Relaxed structures from a DFT study of these cases:
- dicarbonyl(methylcyclopentadienyl)(nitrosyl)molybdenum adsorbed on a full inhibitor layer of (dimethylamino)trimethylsilane (bound by SiMe3(NMe2) → SiC5H14N* + ½ H2; 2.0 per nm²) on bare W(110)
- the reaction Mo(MeCp)(CO)2(NO) → O* + C8H7MoNO2* (Mo(MeCp)(CO)2(NO) = dicarbonyl(methylcyclopentadienyl)(nitrosyl)molybdenum) at a full inhibitor layer of (dimethylamino)trimethylsilane (bound by SiMe3(NMe2) → SiC5H14N* + ½ H2; 2.0 per nm²) on bare W(110)
- the reaction Mo(MeCp)(CO)2(NO) → Mo(MeCp)(CO)(NO)* + CO* (Mo(MeCp)(CO)2(NO) = dicarbonyl(methylcyclopentadienyl)(nitrosyl)molybdenum) at a full inhibitor layer of (dimethylamino)trimethylsilane (bound by SiMe3(NMe2) → SiC5H14N* + ½ H2; 2.0 per nm²) on bare W(110)
- the reaction [C5H14NSi]* + Mo(MeCp)(CO)2(NO) → MeCp* + [C5H14NSi]Mo(CO)2(NO)* (Mo(MeCp)(CO)2(NO) = dicarbonyl(methylcyclopentadienyl)(nitrosyl)molybdenum) at a full inhibitor layer of (dimethylamino)trimethylsilane (bound by SiMe3(NMe2) → SiC5H14N* + ½ H2; 2.0 per nm²) on bare W(110)
- dicarbonyl(methylcyclopentadienyl)(nitrosyl)molybdenum adsorbed on a full inhibitor layer of (dimethylamino)trimethylsilane (bound by SiMe3(NMe2) → SiC5H14N* + ½ H2; 2.0 per nm²), less one molecule per cell, on bare W(110)
- the reaction Mo(MeCp)(CO)2(NO) → O* + C8H7MoNO2* (Mo(MeCp)(CO)2(NO) = dicarbonyl(methylcyclopentadienyl)(nitrosyl)molybdenum) at a full inhibitor layer of (dimethylamino)trimethylsilane (bound by SiMe3(NMe2) → SiC5H14N* + ½ H2; 2.0 per nm²), less one molecule per cell, on bare W(110)

They can include metastable forms and reference structures, such as a clean host or a free molecule. Learned potentials proposed many of the starting structures, and made any amorphous part.

A slab (C23H49MoN4O3Si3W84), relaxed in r2SCAN+rVV10 with the first 42 atoms held:
167
Lattice="12.9382 0 0 -5.9863 11.47 0 0 0 30" pbc="T T F"
W 3.862 0.273 6
W 11.586 0.819 6
W 6.373 1.365 6
W 1.159 1.912 6
W 8.883 2.458 6
W 3.669 3.004 6
W -1.545 3.55 6
W 6.179 4.096 6
W 0.965 4.643 6
W 8.69 5.189 6
W 3.476 5.735 6
W -1.738 6.281 6
W 5.986 6.827 6
W 0.772 7.374 6
W 8.497 7.92 6
W 3.283 8.466 6
W -1.931 9.012 6
W 5.793 9.558 6
W 0.579 10.104 6
W -4.635 10.651 6
W 3.09 11.197 6
W 0 0 8.235
W 7.724 0.546 8.235
W 2.51 1.092 8.235
W 10.235 1.639 8.235
W 5.021 2.185 8.235
W -0.193 2.731 8.235
W 7.531 3.277 8.235
W 2.317 3.823 8.235
W 10.042 4.37 8.235
W 4.828 4.916 8.235
W -0.386 5.462 8.235
W 7.338 6.008 8.235
W 2.124 6.554 8.235
W -3.09 7.101 8.235
W 4.635 7.647 8.235
W -0.579 8.193 8.235
W 7.145 8.739 8.235
W 1.931 9.285 8.235
W -3.283 9.832 8.235
W 4.441 10.378 8.235
W -0.772 10.924 8.235
W 5.806 9.547 10.442
W 3.87 0.27 10.471
W 11.588 0.825 10.472
W 6.37 1.379 10.464
W 1.166 1.918 10.479
W 8.884 2.459 10.488
W 3.666 2.988 10.476
W -1.545 3.549 10.461
W 6.182 4.112 10.475
W 0.956 4.637 10.477
W 8.682 5.183 10.488
W 3.47 5.723 10.465
W -1.745 6.264 10.48
W 5.979 6.828 10.469
W 0.776 7.387 10.477
W 8.489 7.905 10.475
W 3.281 8.471 10.477
W -1.933 9.014 10.464
W 0.585 10.111 10.486
W -4.623 10.669 10.475
W 3.074 11.187 10.473
W 0.031 0.027 12.613
W 10.281 1.653 12.615
W 5.068 2.176 12.609
W 4.782 4.918 12.61
W -0.415 5.481 12.62
W 2.112 6.567 12.621
W -3.116 7.088 12.626
W 4.593 7.668 12.6
W -0.591 8.19 12.622
W 7.132 8.768 12.6
W -3.272 9.811 12.612
W 4.436 10.353 12.609
W -0.734 10.912 12.609
W 7.772 0.513 12.674
W 2.536 1.071 12.742
W -0.175 2.711 12.697
W 7.556 3.26 12.666
W 2.284 3.861 12.654
W 9.992 4.381 12.725
W 7.297 6.058 12.736
W 1.888 9.233 12.812
C 9.426 0.268 14.302
H 4.257 10.904 14.482
C 0.809 3.416 14.604
H 7.893 3.321 14.717
C 8.929 3.805 14.653
H 1.833 3.927 14.682
H 9.988 1.13 14.757
H 4.684 1.667 15.026
N 2.631 1.165 15.11
H 0.196 4.179 15.112
H 5.069 5.799 15.15
N 7.162 6.102 15.138
H -2.907 7.377 15.14
H 6.579 11.379 15.139
H 9.527 3.06 15.195
N 1.924 9.332 15.19
H 6.128 7.934 15.318
H 7.889 8.094 15.282
H -3.981 10.618 15.335
H 3.623 3.032 15.393
H 6.02 4.322 15.395
H 2.57 7.334 15.413
H 3.875 8.525 15.429
H -0.166 9.69 15.398
H -2.231 10.868 15.395
H 0.312 7.993 15.451
H 6.062 0.444 15.627
C 3.781 1.971 15.58
C 5.966 5.384 15.638
Si 1.094 1.934 15.704
Si 8.678 5.298 15.725
C 7.066 7.485 15.661
Si 2.395 11.029 15.689
C -3.195 11.283 15.701
H -1.928 6.111 15.829
C 2.856 8.331 15.767
C 0.594 9.004 15.766
C -2.912 6.582 15.902
C -0.218 0.631 15.953
H 11.764 1.137 16.113
C 6.913 0.524 16.296
H 7.188 1.582 16.347
H 3.97 1.8 16.647
H 5.859 5.51 16.724
H 7.081 7.494 16.761
H -3.225 11.325 16.798
H 0.011 0.062 16.861
H 0.821 6.036 16.86
H -2.999 7.081 16.874
H 2.814 8.357 16.863
H 0.632 9.037 16.864
H 4.476 10.408 16.97
C 3.526 10.903 17.183
H 6.626 0.191 17.298
H 9.741 0.451 17.516
C 1.441 2.501 17.467
H 2.135 3.34 17.519
H 7.597 3.917 17.535
C 8.36 4.697 17.489
H -1.565 5.233 17.818
H 0.506 2.824 17.933
H 9.282 4.259 17.887
C 0.61 5.742 17.879
H 3.264 6.559 17.973
H 3.051 10.394 18.024
H 1.84 1.688 18.081
O -1.826 9.284 18.067
H 8.068 5.501 18.17
C -0.649 5.301 18.381
H 3.546 4.974 18.69
N -1.162 8.528 18.672
C 3.026 5.927 18.828
C 1.557 5.685 18.937
Mo -0.134 7.299 19.525
H 3.429 6.394 19.727
C -0.489 4.983 19.751
C 1.272 8.62 19.937
C 0.873 5.226 20.098
O 2.135 9.352 20.159
H -1.257 4.61 20.411
H 1.324 5.058 21.065
C -0.985 7.689 21.267
O -1.493 7.871 22.282

A slab (C23H49MoN4O3Si3W84), relaxed in r2SCAN+rVV10 with the first 42 atoms held:
167
Lattice="12.9382 0 0 -5.9863 11.47 0 0 0 30" pbc="T T F"
W 3.862 0.273 6
W 11.586 0.819 6
W 6.373 1.365 6
W 1.159 1.912 6
W 8.883 2.458 6
W 3.669 3.004 6
W -1.545 3.55 6
W 6.179 4.096 6
W 0.965 4.643 6
W 8.69 5.189 6
W 3.476 5.735 6
W -1.738 6.281 6
W 5.986 6.827 6
W 0.772 7.374 6
W 8.497 7.92 6
W 3.283 8.466 6
W -1.931 9.012 6
W 5.793 9.558 6
W 0.579 10.104 6
W -4.635 10.651 6
W 3.09 11.197 6
W 0 0 8.235
W 7.724 0.546 8.235
W 2.51 1.092 8.235
W 10.235 1.639 8.235
W 5.021 2.185 8.235
W -0.193 2.731 8.235
W 7.531 3.277 8.235
W 2.317 3.823 8.235
W 10.042 4.37 8.235
W 4.828 4.916 8.235
W -0.386 5.462 8.235
W 7.338 6.008 8.235
W 2.124 6.554 8.235
W -3.09 7.101 8.235
W 4.635 7.647 8.235
W -0.579 8.193 8.235
W 7.145 8.739 8.235
W 1.931 9.285 8.235
W -3.283 9.832 8.235
W 4.441 10.378 8.235
W -0.772 10.924 8.235
W 3.473 5.723 10.45
W 3.878 0.27 10.454
W 11.601 0.828 10.474
W 6.37 1.377 10.466
W 1.168 1.911 10.479
W 8.885 2.467 10.486
W 3.668 2.986 10.47
W -1.538 3.558 10.459
W 6.18 4.112 10.468
W 0.963 4.636 10.494
W 8.688 5.195 10.483
W -1.744 6.276 10.494
W 5.972 6.836 10.453
W 0.769 7.373 10.503
W 8.488 7.908 10.468
W 3.282 8.473 10.468
W -1.93 9.009 10.478
W 5.798 9.568 10.456
W 0.585 10.118 10.496
W -4.617 10.663 10.47
W 3.092 11.21 10.485
W 0.047 0.006 12.643
W 10.308 1.679 12.613
W 5.102 2.163 12.606
W 2.314 3.799 12.646
W 4.762 4.922 12.603
W 4.571 7.694 12.581
W 7.1 8.771 12.584
W -3.264 9.811 12.586
W 7.834 0.631 12.74
W 2.61 1.025 12.693
W -0.15 2.693 12.708
W 7.55 3.289 12.655
W 9.99 4.392 12.722
W -0.466 5.411 12.694
W 7.22 6.068 12.68
W 2.108 6.562 12.672
W -3.149 7.106 12.662
W 1.968 9.362 12.678
W 4.405 10.377 12.668
W -0.687 10.923 12.653
W -0.605 8.139 12.759
N 0.543 6.785 13.872
O 0.312 9.592 13.864
C 9.358 0.56 14.472
H -3.93 7.649 14.511
H 10.211 1.336 14.579
C 0.961 3.071 14.615
C 8.85 3.999 14.636
H 6.769 10.823 14.6
H 7.886 3.402 14.684
H 2.019 3.497 14.681
H 3.922 11.047 14.685
H 4.875 5.294 14.825
N 2.758 0.827 15.036
N 6.851 6.047 15.026
H -3.758 10.234 14.975
H 4.805 1.278 15.145
H -2.412 6.798 15.108
H 9.521 3.337 15.19
H 0.408 3.82 15.191
H 3.343 6.351 15.221
H 5.455 7.628 15.243
H 7.141 8.158 15.199
H -2.017 10.571 15.236
H 6.084 4.083 15.322
C -3.46 7.017 15.319
C 5.786 5.119 15.437
C 12.864 0.086 15.451
H 3.75 2.668 15.459
C -3.032 10.898 15.473
H 11.867 0.468 15.648
Si 1.16 1.483 15.555
C 3.871 1.598 15.631
C 6.471 7.373 15.563
Si 8.469 5.514 15.654
H 6.62 1.99 15.764
Mo 0.375 6.592 15.901
H 0.537 10.85 15.932
C 2.753 6.407 16.124
H -3.451 7.726 16.149
C -1.031 5.329 16.221
Si 8.779 0.842 16.31
H 7.13 10.861 16.263
H 2.621 8.609 16.441
H 5.47 5.307 16.471
C -0.91 7.907 16.452
C 7.33 1.994 16.591
H 2.323 4.272 16.602
O -1.818 4.559 16.644
H -3.163 10.789 16.557
H 3.958 1.399 16.707
H 6.497 7.371 16.662
H 10.714 2.353 16.795
H 7.661 3.011 16.768
C 2.188 5.315 16.83
C 2.355 7.607 16.754
C 0.904 10.527 16.909
O -1.596 8.678 17.015
H 0.721 9.462 16.967
N 2.323 10.816 17.047
C 10.227 1.512 17.291
C 1.227 1.776 17.414
H 10.985 0.756 17.501
H 6.811 1.656 17.493
C 8.285 5.282 17.514
H 0.237 2.106 17.745
H 1.946 2.53 17.735
H 0.297 11.013 17.69
H 7.297 4.925 17.814
H 1.452 0.849 17.95
H 9.028 4.579 17.891
C 1.419 5.832 17.914
C 1.521 7.242 17.853
H 8.462 6.237 18.016
H 9.857 1.877 18.254
C 2.799 10.508 18.387
H 1.037 7.914 18.546
H 3.871 10.672 18.47
H 0.164 4.212 18.572
H 2.613 9.459 18.625
C 0.707 5.064 18.978
H 2.298 11.115 19.16
H -0.012 5.703 19.492
H 1.416 4.687 19.721

A slab (C23H49MoN4O3Si3W84), relaxed in r2SCAN+rVV10 with the first 42 atoms held:
167
Lattice="12.9382 0 0 -5.9863 11.47 0 0 0 30" pbc="T T F"
W 3.862 0.273 6
W 11.586 0.819 6
W 6.373 1.365 6
W 1.159 1.912 6
W 8.883 2.458 6
W 3.669 3.004 6
W -1.545 3.55 6
W 6.179 4.096 6
W 0.965 4.643 6
W 8.69 5.189 6
W 3.476 5.735 6
W -1.738 6.281 6
W 5.986 6.827 6
W 0.772 7.374 6
W 8.497 7.92 6
W 3.283 8.466 6
W -1.931 9.012 6
W 5.793 9.558 6
W 0.579 10.104 6
W -4.635 10.651 6
W 3.09 11.197 6
W 0 0 8.235
W 7.724 0.546 8.235
W 2.51 1.092 8.235
W 10.235 1.639 8.235
W 5.021 2.185 8.235
W -0.193 2.731 8.235
W 7.531 3.277 8.235
W 2.317 3.823 8.235
W 10.042 4.37 8.235
W 4.828 4.916 8.235
W -0.386 5.462 8.235
W 7.338 6.008 8.235
W 2.124 6.554 8.235
W -3.09 7.101 8.235
W 4.635 7.647 8.235
W -0.579 8.193 8.235
W 7.145 8.739 8.235
W 1.931 9.285 8.235
W -3.283 9.832 8.235
W 4.441 10.378 8.235
W -0.772 10.924 8.235
W 3.842 0.285 10.449
W 0.995 4.63 10.444
W 0.765 7.369 10.45
W 11.597 0.82 10.496
W 6.354 1.36 10.472
W 1.161 1.907 10.488
W 8.873 2.447 10.481
W 3.686 3.005 10.488
W -1.554 3.541 10.495
W 6.184 4.097 10.484
W 8.677 5.191 10.482
W 3.495 5.727 10.465
W -1.763 6.294 10.463
W 5.973 6.822 10.475
W 8.48 7.915 10.464
W 3.271 8.456 10.476
W -1.953 9.025 10.472
W 5.794 9.554 10.471
W 0.588 10.107 10.462
W -4.637 10.652 10.468
W 3.079 11.205 10.482
W -0.351 5.49 12.54
W 5.068 2.209 12.622
W 2.353 3.873 12.614
W 7.396 5.975 12.644
W 4.647 7.667 12.624
W 7.167 8.724 12.619
W 1.93 9.295 12.591
W -3.313 9.813 12.598
W 2.523 1.045 12.679
W 10.205 1.601 12.685
W 7.518 3.251 12.667
W 10.079 4.355 12.697
W 2.088 6.577 12.71
W -3.07 7.1 12.74
W -0.598 8.194 12.696
W 4.368 10.319 12.67
W -0.715 10.879 12.682
W 6.908 11.468 12.663
W 7.762 0.555 12.756
W -0.113 2.818 12.83
W 4.804 4.927 12.765
O 11.944 1.352 13.856
N -1.28 4.253 13.944
C 0.327 6.914 14.159
C 9.291 0.403 14.463
C 7.789 4.618 14.504
C -0.656 10.022 14.459
C 1.224 3.307 14.619
H 2.351 3.48 14.592
H 5.158 7.748 14.649
H 3.974 10.944 14.638
H 10.012 1.241 14.693
H 7.392 3.577 14.729
O 1.563 6.915 14.686
Mo -1.401 6.08 14.816
H 8.802 4.665 14.944
H 4.608 0.598 15.096
N 2.527 0.848 15.118
H 0.823 4.219 15.061
N 4.998 5.654 15.141
H 3.484 7.121 15.099
H 4.088 2.268 15.22
H -2.922 10.271 15.171
C 4.548 7.051 15.281
H -4.657 10.577 15.348
H 6.976 8.067 15.518
H 2.832 9.058 15.533
C 3.876 1.252 15.56
H 3.063 5.006 15.625
O -0.685 9.657 15.588
C -3.667 10.942 15.609
Si 6.724 5.553 15.712
H 12.495 0.143 15.833
H 6.478 1.647 15.847
H 8.461 7.222 15.84
Si 1.323 1.959 15.874
H 4.356 3.848 16.03
C 4.075 4.894 16.011
C 7.402 7.248 16.099
Si 8.606 0.523 16.282
H 11.9 1.694 16.341
H 4.737 7.443 16.292
H 1.331 9.518 16.344
H 0.193 11.44 16.308
C -0.186 1.021 16.418
H 9.463 2.829 16.449
C 6.8 0.836 16.503
C 2.391 9.339 16.506
H 3.984 1.197 16.65
H 5.032 9.913 16.627
H -3.43 8.694 16.661
H -3.534 10.903 16.699
H -1.527 3.792 16.785
H 0.75 5.244 16.754
C -0.258 5.617 16.832
C -1.451 4.863 16.863
C -0.613 6.986 16.902
H 0.074 7.815 16.895
H 4.093 5.281 17.037
C -2.539 5.771 16.962
C -2.02 7.095 17.024
C 9.41 1.981 17.138
H 9.363 5.496 17.065
N 3.03 10.509 17.081
H 6.308 3.601 17.247
H 7.296 7.485 17.163
H 2.498 8.475 17.172
C 6.701 4.614 17.343
C -2.738 8.343 17.419
H -0.06 0.731 17.465
H 6.649 1.138 17.544
H 10.407 1.796 17.529
C 1.959 2.612 17.522
H 2.825 3.269 17.479
C 4.395 10.221 17.475
H -2.02 9.136 17.612
H 7.718 4.524 17.731
H 4.855 11.09 17.944
H 8.776 2.278 17.977
H 1.141 3.168 17.993
H 6.115 5.137 18.104
H 2.198 1.783 18.196
H 4.401 9.401 18.203
H -3.316 8.164 18.331

A slab (C18H35MoN3O3Si2W84), relaxed in r2SCAN+rVV10 with the first 42 atoms held:
146
Lattice="12.9382 0 0 -5.9863 11.47 0 0 0 25" pbc="T T F"
W 3.862 0.273 6
W 11.586 0.819 6
W 6.373 1.365 6
W 1.159 1.912 6
W 8.883 2.458 6
W 3.669 3.004 6
W -1.545 3.55 6
W 6.179 4.096 6
W 0.965 4.643 6
W 8.69 5.189 6
W 3.476 5.735 6
W -1.738 6.281 6
W 5.986 6.827 6
W 0.772 7.374 6
W 8.497 7.92 6
W 3.283 8.466 6
W -1.931 9.012 6
W 5.793 9.558 6
W 0.579 10.104 6
W -4.635 10.651 6
W 3.09 11.197 6
W 0 0 8.235
W 7.724 0.546 8.235
W 2.51 1.092 8.235
W 10.235 1.639 8.235
W 5.021 2.185 8.235
W -0.193 2.731 8.235
W 7.531 3.277 8.235
W 2.317 3.823 8.235
W 10.042 4.37 8.235
W 4.828 4.916 8.235
W -0.386 5.462 8.235
W 7.338 6.008 8.235
W 2.124 6.554 8.235
W -3.09 7.101 8.235
W 4.635 7.647 8.235
W -0.579 8.193 8.235
W 7.145 8.739 8.235
W 1.931 9.285 8.235
W -3.283 9.832 8.235
W 4.441 10.378 8.235
W -0.772 10.924 8.235
W 6.372 1.378 10.448
W 3.686 2.994 10.438
W 3.87 0.241 10.461
W 11.571 0.821 10.466
W 1.163 1.911 10.486
W 8.879 2.46 10.482
W -1.543 3.571 10.46
W 6.189 4.122 10.475
W 0.946 4.628 10.486
W 8.685 5.19 10.483
W 3.467 5.719 10.476
W -1.754 6.271 10.463
W 5.983 6.835 10.466
W 0.767 7.364 10.497
W 8.503 7.928 10.491
W 3.276 8.468 10.476
W -1.926 9.004 10.451
W 5.807 9.569 10.464
W 0.587 10.101 10.48
W -4.624 10.661 10.507
W 3.072 11.179 10.475
W 2.601 1.143 12.621
W 10.239 1.621 12.603
W 5.062 2.194 12.59
W 4.816 4.909 12.613
W 2.161 6.564 12.617
W -3.087 7.099 12.606
W 4.589 7.653 12.603
W -0.605 8.2 12.601
W 7.08 8.726 12.594
W 4.44 10.367 12.639
W -0.756 10.924 12.581
W 7.756 0.508 12.653
W -0.249 2.683 12.661
W 7.555 3.259 12.664
W 2.335 3.828 12.712
W 9.996 4.375 12.692
W 7.321 6.059 12.742
W 0.004 0.002 12.767
W -0.406 5.416 12.787
W 1.87 9.207 12.808
W -3.295 9.814 12.819
N -4.364 11.467 14.031
C 0.864 4.125 14.144
C 9.311 0.258 14.306
H 4.094 10.871 14.537
C 8.959 3.795 14.62
H 7.913 3.347 14.717
O 0.099 5.06 14.747
O -3.742 10.301 14.685
H 9.825 1.082 14.839
Mo 1.285 2.067 14.946
H -2.683 7.288 15.049
N 7.267 6.14 15.12
H 9.557 3.049 15.153
H 5.171 5.923 15.197
N 1.881 9.297 15.177
H 5.663 0.234 15.336
C -0.625 1.948 15.258
H 6.302 8.012 15.276
H 8.073 8.112 15.271
H -0.247 9.337 15.316
H 6.06 4.406 15.409
H 2.821 7.426 15.417
H 0.491 7.73 15.467
H 3.93 8.797 15.474
C 7.222 7.533 15.629
Si 2.116 11.054 15.607
H 4.243 2.572 15.737
H 3.049 5.145 15.658
Si 8.774 5.297 15.698
C 6.06 5.468 15.657
C 0.598 8.786 15.733
C 2.943 8.449 15.781
O 11.335 1.923 15.92
H -1.824 6.007 15.891
C -2.779 6.538 15.851
C 6.486 0.423 16.029
H 6.655 1.504 16.02
C 3.294 2.382 16.218
H 3.194 0.158 16.263
C 2.754 1.11 16.516
C 2.366 3.378 16.637
C 2.593 4.848 16.606
H 1.656 5.394 16.714
H 5.994 5.593 16.745
H 7.217 7.546 16.729
H -2.911 7.1 16.783
H 0.589 8.876 16.828
H 2.87 8.456 16.876
H 6.187 0.132 17.042
C 1.472 1.296 17.103
H 4.098 10.756 17.129
C 1.238 2.705 17.175
C 3.083 11.147 17.214
H 0.807 0.519 17.447
H 3.267 5.139 17.418
H 9.156 0.732 17.492
H 7.731 3.907 17.518
C 8.481 4.699 17.459
H 0.356 3.185 17.572
H 9.424 4.281 17.827
H 2.576 10.631 18.034
H 8.191 5.499 18.146

A slab (C18H35MoN3O3Si2W84), relaxed in r2SCAN+rVV10 with the first 42 atoms held:
146
Lattice="12.9382 0 0 -5.9863 11.47 0 0 0 25" pbc="T T F"
W 3.862 0.273 6
W 11.586 0.819 6
W 6.373 1.365 6
W 1.159 1.912 6
W 8.883 2.458 6
W 3.669 3.004 6
W -1.545 3.55 6
W 6.179 4.096 6
W 0.965 4.643 6
W 8.69 5.189 6
W 3.476 5.735 6
W -1.738 6.281 6
W 5.986 6.827 6
W 0.772 7.374 6
W 8.497 7.92 6
W 3.283 8.466 6
W -1.931 9.012 6
W 5.793 9.558 6
W 0.579 10.104 6
W -4.635 10.651 6
W 3.09 11.197 6
W 0 0 8.235
W 7.724 0.546 8.235
W 2.51 1.092 8.235
W 10.235 1.639 8.235
W 5.021 2.185 8.235
W -0.193 2.731 8.235
W 7.531 3.277 8.235
W 2.317 3.823 8.235
W 10.042 4.37 8.235
W 4.828 4.916 8.235
W -0.386 5.462 8.235
W 7.338 6.008 8.235
W 2.124 6.554 8.235
W -3.09 7.101 8.235
W 4.635 7.647 8.235
W -0.579 8.193 8.235
W 7.145 8.739 8.235
W 1.931 9.285 8.235
W -3.283 9.832 8.235
W 4.441 10.378 8.235
W -0.772 10.924 8.235
W 3.892 0.26 10.434
W 6.38 1.376 10.443
W 3.691 3 10.424
W 11.577 0.818 10.492
W 1.168 1.91 10.474
W 8.889 2.449 10.489
W -1.55 3.569 10.47
W 6.194 4.115 10.469
W 0.942 4.63 10.485
W 8.69 5.193 10.502
W 3.464 5.722 10.473
W -1.754 6.272 10.456
W 5.983 6.83 10.475
W 0.756 7.367 10.499
W 8.491 7.912 10.497
W 3.274 8.464 10.475
W -1.944 9.005 10.475
W 5.799 9.561 10.457
W 0.584 10.102 10.48
W -4.629 10.653 10.51
W 3.076 11.175 10.478
W 2.642 1.181 12.579
W 5.095 2.194 12.58
W 4.814 4.917 12.614
W 2.151 6.564 12.603
W 4.606 7.645 12.616
W -0.627 8.208 12.598
W 4.425 10.325 12.643
W -0.748 10.933 12.592
W 7.756 0.487 12.65
W 10.242 1.582 12.652
W -0.262 2.701 12.666
W 7.585 3.233 12.658
W 2.342 3.837 12.701
W 9.999 4.415 12.691
W -3.132 7.115 12.683
W 7.076 8.693 12.651
W -3.282 9.95 12.733
W -0.425 5.423 12.798
W 7.26 5.96 12.77
W 1.866 9.19 12.81
W -5.962 11.444 12.774
O -4.171 8.483 13.832
N -4.287 11.419 13.89
C 0.899 4.113 14.108
C 9.23 0.128 14.308
H 4.02 10.745 14.538
C -0.809 1.728 14.646
C 8.998 3.698 14.605
H 8.019 3.115 14.686
Mo 1.21 1.897 14.793
O 0.172 5.03 14.763
H 9.735 0.934 14.873
H 9.683 2.984 15.082
H 5.091 5.564 15.137
N 7.179 5.917 15.206
N 1.814 9.179 15.179
H 6.069 4.092 15.3
H -0.314 9.22 15.28
H 5.591 0.085 15.365
H -2.784 7.128 15.385
H 2.731 7.294 15.428
H 0.42 7.61 15.445
O 11.266 1.649 15.508
H 6.128 7.727 15.497
H 3.856 8.655 15.479
C 5.987 5.131 15.615
Si 2.049 10.93 15.617
H 7.879 7.874 15.668
C 0.522 8.666 15.711
Si 8.693 5.087 15.792
C 2.865 8.319 15.786
H 4.019 1.963 15.944
C 7.029 7.234 15.876
C 6.419 0.298 16.043
H 6.579 1.38 16.009
H -1.914 5.753 16.045
C -2.861 6.301 16.094
C 3.009 1.933 16.321
H -3.418 11.223 16.427
H 2.448 4.092 16.456
C 2.247 0.768 16.6
C 2.177 3.055 16.592
H 5.844 5.179 16.702
H 0.492 8.756 16.806
H 2.791 8.331 16.88
C 0.958 1.168 17.03
C 0.912 2.595 17.049
H 6.925 7.094 16.961
H 6.132 0.026 17.065
H -0.146 4.447 17.121
H -2.962 6.729 17.097
H 4.047 10.634 17.114
C 3.036 11.034 17.212
H 0.137 0.515 17.286
H -1.168 3.015 17.315
H 7.612 3.517 17.44
H 9.12 0.623 17.472
C 8.328 4.341 17.482
C -0.199 3.45 17.557
H 9.265 3.941 17.881
H 2.539 10.534 18.048
H 7.959 5.074 18.205
H -0.125 3.541 18.645

A slab (C18H35MoN3O3Si2W84), relaxed in r2SCAN+rVV10 with the first 42 atoms held:
146
Lattice="12.9382 0 0 -5.9863 11.47 0 0 0 25" pbc="T T F"
W 3.862 0.273 6
W 11.586 0.819 6
W 6.373 1.365 6
W 1.159 1.912 6
W 8.883 2.458 6
W 3.669 3.004 6
W -1.545 3.55 6
W 6.179 4.096 6
W 0.965 4.643 6
W 8.69 5.189 6
W 3.476 5.735 6
W -1.738 6.281 6
W 5.986 6.827 6
W 0.772 7.374 6
W 8.497 7.92 6
W 3.283 8.466 6
W -1.931 9.012 6
W 5.793 9.558 6
W 0.579 10.104 6
W -4.635 10.651 6
W 3.09 11.197 6
W 0 0 8.235
W 7.724 0.546 8.235
W 2.51 1.092 8.235
W 10.235 1.639 8.235
W 5.021 2.185 8.235
W -0.193 2.731 8.235
W 7.531 3.277 8.235
W 2.317 3.823 8.235
W 10.042 4.37 8.235
W 4.828 4.916 8.235
W -0.386 5.462 8.235
W 7.338 6.008 8.235
W 2.124 6.554 8.235
W -3.09 7.101 8.235
W 4.635 7.647 8.235
W -0.579 8.193 8.235
W 7.145 8.739 8.235
W 1.931 9.285 8.235
W -3.283 9.832 8.235
W 4.441 10.378 8.235
W -0.772 10.924 8.235
W 3.88 0.264 10.44
W 3.7 2.974 10.421
W 11.58 0.823 10.53
W 6.375 1.375 10.451
W 1.165 1.913 10.525
W 8.872 2.46 10.46
W -1.537 3.539 10.492
W 6.199 4.124 10.469
W 0.95 4.638 10.472
W 8.687 5.188 10.48
W 3.476 5.728 10.465
W -1.758 6.269 10.454
W 5.98 6.832 10.467
W 0.775 7.377 10.499
W 8.476 7.912 10.475
W 3.265 8.454 10.484
W -1.94 9.015 10.465
W 5.794 9.561 10.471
W 0.579 10.103 10.477
W -4.634 10.67 10.489
W 3.07 11.187 10.477
W 5.085 2.197 12.586
W 7.566 3.244 12.647
W 2.443 3.833 12.588
W 4.868 4.929 12.603
W -3.102 7.084 12.605
W 4.581 7.628 12.611
W -0.627 8.245 12.588
W 7.123 8.782 12.625
W -3.305 9.798 12.605
W 4.355 10.264 12.62
W -0.782 10.944 12.605
W 7.741 0.487 12.656
W 2.564 1.091 12.704
W 10.195 1.605 12.668
W 10.023 4.391 12.67
W -0.439 5.436 12.657
W 2.101 6.55 12.7
W 7.326 6.059 12.756
W 1.829 9.206 12.833
W 6.923 11.444 12.822
W -0.157 2.767 12.86
O 11.719 1.402 13.905
N 1.182 0.981 14.061
C 1.229 4.511 14.09
C 9.264 0.19 14.368
O 0.808 5.76 14.402
H 4.096 10.846 14.536
C 9.001 3.738 14.59
H 7.948 3.309 14.697
H 9.749 1.006 14.929
Mo 1.605 2.72 15.117
H 9.593 2.98 15.116
N 7.344 6.1 15.133
H -2.602 7.225 15.06
H 5.253 5.892 15.225
N 1.815 9.22 15.2
H 6.378 7.966 15.348
H 8.147 8.067 15.289
H -0.308 9.341 15.336
H 5.694 0.253 15.389
H 6.137 4.368 15.415
H 2.686 7.312 15.448
H 4.695 2.471 15.459
H 0.366 7.705 15.483
H 3.845 8.645 15.482
C -0.227 3.041 15.67
Si 8.85 5.232 15.692
C 6.141 5.427 15.676
C 7.309 7.483 15.67
Si 2.103 10.956 15.661
C 2.849 8.333 15.8
C 0.512 8.753 15.75
H -1.746 5.927 15.881
C -2.696 6.467 15.852
C 6.508 0.367 16.106
C 3.816 2.614 16.07
H 3.551 4.833 16.065
H 6.73 1.437 16.166
O -1.225 3.307 16.214
C 3.215 3.861 16.393
H 3.192 0.529 16.533
C 3.034 1.591 16.655
H 6.086 5.536 16.767
H -2.817 7.01 16.796
H 7.334 7.475 16.769
H 0.505 8.836 16.847
H 2.785 8.351 16.894
H 6.173 0.04 17.097
H 4.102 10.589 17.148
C 2.074 3.628 17.21
H 1.152 5.558 17.255
C 3.096 10.998 17.258
C 1.964 2.202 17.358
C 8.564 4.62 17.447
H 7.813 3.828 17.505
H 9.187 0.576 17.556
H 9.511 4.203 17.803
H 1.196 1.69 17.918
C 1.258 4.677 17.891
H 0.259 4.313 18.129
H 8.276 5.416 18.139
H 2.597 10.477 18.079
H 1.737 4.985 18.826
